Relaxed point defects in TlBrCl (I41)

Each is one defect in a periodic cell, named by the atoms that it adds and removes. Nearby atoms may have rearranged, and its site needn't be the most stable one. Unless it was free, the lattice is the bulk crystal's, which may come from another functional.

One interstitial H atom (Br16Cl16HTl16, charge +1), loosely relaxed in r2SCAN+rVV10:
49
Lattice="-7.1124 -7.1124 0 7.1124 -7.1124 0 0 0 15.6101" pbc="T T T"
Tl -0.401 -6.293 0.818
Br 2.106 -6.045 1.183
Br 5.526 -8.328 1.306
Br -1.663 -8.423 1.449
Br -5.189 -5.909 1.354
Cl -1.659 -11.818 2.42
Cl 1.883 -2.424 2.532
Cl 1.831 -9.463 2.629
Cl -1.478 -4.674 2.553
Tl 0.069 -10.714 3.812
Tl 3.779 -7.121 3.81
Tl -3.486 -7.143 3.976
Tl 0.452 -3.499 4.192
Br 1.114 -5.793 5.087
Br 1.207 -12.532 5.277
Br -1.325 -2.03 5.302
Br -1.269 -9.104 5.358
Cl -4.866 -9.344 6.206
Cl 2.387 -8.978 6.409
Cl 4.762 -5.495 6.396
Cl -2.359 -5.397 6.532
Tl 3.579 -3.808 7.715
Tl -3.624 -3.636 7.715
Tl -0.052 -7.241 7.844
Tl 0.055 -0.174 7.772
Br 1.679 -4.842 9.127
Br 1.734 -11.989 9.17
Br -2.05 -9.403 9.166
Br -1.897 -2.369 9.244
Cl 5.277 -5.866 10.109
Cl 1.734 -8.442 10.267
Cl -1.849 -5.946 10.347
Cl -5.481 -8.319 10.401
Tl 3.666 -7.305 11.272
Tl -3.675 -7.097 11.559
Tl -0.08 -10.707 11.663
Tl 0.014 -3.657 11.79
Br -2.367 -8.814 13.013
Br 4.833 -8.797 13.048
Br 2.38 -5.662 12.96
Br -4.754 -5.271 13.073
H 1.525 -7.517 13.804
Cl 1.226 -1.685 14.172
Cl -1.137 -12.345 14.25
Cl 0.975 -8.63 14.305
Cl -1.201 -5.158 14.415
Tl -3.565 -10.578 15.449
Tl 0.106 -14.107 15.453
Tl 3.473 -10.463 15.589

One interstitial H atom (Br16Cl16HTl16, charge -1), relaxed in r2SCAN+rVV10:
49
Lattice="-7.1124 -7.1124 0 7.1124 -7.1124 0 0 0 15.6101" pbc="T T T"
Tl -3.289 -3.767 0.164
Tl -3.601 -10.574 0.302
Br -5.729 -5.745 1.18
Br 5.1 -8.203 1.3
Br -1.699 -8.486 1.781
Br 1.653 -5.522 1.953
Cl 1.54 -1.984 2.426
Cl 1.871 -9.393 2.556
Cl -1.892 -11.913 2.661
Cl -1.883 -4.749 2.702
Tl -0.215 -10.296 3.571
Tl 0.232 -3.758 3.634
Tl -3.634 -7.035 3.976
Tl 3.561 -7.1 4.103
Br 1.121 -12.118 5.087
Br -1.152 -2.022 5.176
Br -1.225 -8.809 5.489
Br 1.293 -5.148 5.625
Cl -4.707 -8.825 6.494
Cl 2.423 -8.814 6.538
Cl -2.385 -5.464 6.495
Cl 4.838 -5.226 6.48
Tl -7.101 -7.105 7.554
Tl -3.503 -3.58 7.599
Tl 3.514 -3.549 7.696
Tl 0.063 -7.151 7.985
Br 1.792 -11.892 9.049
Br -1.735 -2.372 9.076
Br -1.871 -9.45 9.274
Br 1.943 -4.816 9.335
Cl -5.31 -8.265 10.275
Cl 5.383 -6.051 10.267
Cl -1.747 -5.905 10.336
Cl 1.806 -8.352 10.458
Tl -3.492 -7.197 11.54
Tl 0.004 -10.859 11.608
Tl 3.58 -7.027 11.63
Tl -0.073 -3.484 11.734
Br -4.644 -5.381 12.986
Br 4.581 -8.919 13.099
Br -2.223 -8.814 13.137
Br 2.26 -5.366 13.116
Cl -1.405 -12.624 13.985
Cl 1.262 -1.656 14.145
Cl -1 -4.618 14.313
Cl 0.796 -10.08 14.721
Tl 6.877 -7.244 15.321
Tl 0.17 -7.033 15.306
H 0.853 -11.179 15.466

One interstitial H atom (Br16Cl16HTl16, atomic moments summing to 0.8 μB), loosely relaxed in r2SCAN+rVV10:
49
Lattice="-7.1124 -7.1124 0 7.1124 -7.1124 0 0 0 15.6101" pbc="T T T"
Tl 3.468 -3.501 0.005
Tl -0.134 -6.839 0.159
Tl -3.308 -3.583 0.187
Br 1.258 -12.583 1.122
Br 5.344 -8.192 1.408
Br -1.935 -8.406 1.522
Br 1.852 -5.682 1.747
Cl -1.632 -4.827 2.511
Cl 1.754 -2.119 2.458
Cl 1.685 -9.386 2.602
Cl -2.058 -11.724 2.726
Tl 0.264 -3.669 3.675
Tl -0.161 -10.547 3.773
Tl -3.577 -7.021 3.956
Tl 3.595 -7.154 4.1
Br 1.125 -12.34 5.184
Br -1.145 -2.01 5.182
Br -1.224 -8.777 5.369
Br 1.303 -5.25 5.467
Cl -4.729 -8.886 6.462
Cl 2.425 -8.938 6.509
Cl -2.357 -5.406 6.466
Cl 4.815 -5.251 6.49
Tl -3.569 -10.651 7.728
Tl -3.488 -3.607 7.723
Tl -0.002 -0.051 7.674
Tl 0.057 -7.134 7.907
Br 1.835 -11.995 9.117
Br -1.82 -9.432 9.229
Br -1.689 -2.407 9.16
Br 1.921 -4.83 9.304
Cl 1.915 -8.477 10.297
Cl -5.272 -8.317 10.344
Cl 5.326 -6 10.322
Cl -1.749 -5.893 10.33
Tl -0.004 -10.791 11.596
Tl 3.568 -7.151 11.586
Tl -3.511 -7.109 11.577
Tl 0.049 -3.582 11.761
Br -4.719 -5.346 13.049
Br 4.775 -8.886 13.14
Br -2.174 -8.724 13.121
Br 2.006 -5.872 13.226
Cl -1.467 -12.473 13.983
Cl -1.173 -4.948 14.245
Cl 1.245 -1.643 14.208
Cl 0.863 -9.689 14.673
Tl 6.88 -7.096 15.241
H 0.797 -10.727 15.467
